Computed properties of Nb2Te9 (C2/c)

Nb2Te9 was derived from V2Te9 (C2/c; itself a constructed crystal) by replacing V by Nb.

r2SCAN+D3(BJ): meta-GGA DFT (VASP), gave the structure
HSE06+D3(BJ): hybrid DFT (VASP), at the r2SCAN+D3(BJ) geometry
rev-vdW-DF2: plane-wave DFT (VASP), relaxed for itself

Computing times, on virtual CPUs of a shared Intel Xeon server
Method | k-points | One run
r2SCAN+D3(BJ) (VASP) | 4×4×4 | 9.5 min on 16 CPUs
rev-vdW-DF2 (VASP) | 4×4×4 | 7.3 min on 16 CPUs
HSE06+D3(BJ) (VASP) | 2×2×2 | 23 min on 16 CPUs
One run is the wall time to compute the 22-atom cell from scratch, at fixed geometry with those k-points, plus any analysis of its bands, orbitals and charges, which differs between methods.

Spin-orbit coupling is left out of the properties listed below, though the crystal holds Te.

{"space_group": "C2/c (No. 15)", "abc_angstrom": [11.636, 13.784, 8.966], "angles": [90, 94.85, 90], "sites": [["Nb", "8f", 0.367, 0.2665, 0.0817], ["Te", "4e", 0, 0.0839, 0.75], ["Te", "8f", 0.0591, 0.1485, 0.4476], ["Te", "8f", 0.1026, 0.6844, 0.1138], ["Te", "8f", 0.1599, 0.3426, 0.1877], ["Te", "8f", 0.2613, 0.0784, 0.0592]]}

Property | Method and value
Band gap (eV) | r2SCAN+D3(BJ) gives 0.46, HSE06+D3(BJ) gives 0.85, rev-vdW-DF2 gives 0.11
Formation energy (eV/atom) | r2SCAN+D3(BJ) gives −0.322, rev-vdW-DF2 gives −0.255
Volume per atom (Å³) | r2SCAN+D3(BJ) gives 32.57, rev-vdW-DF2 gives 31.92

In r2SCAN+D3(BJ) the gap is indirect; the valence edge is mainly Nb d and Te p; the conduction edge is mainly Te p.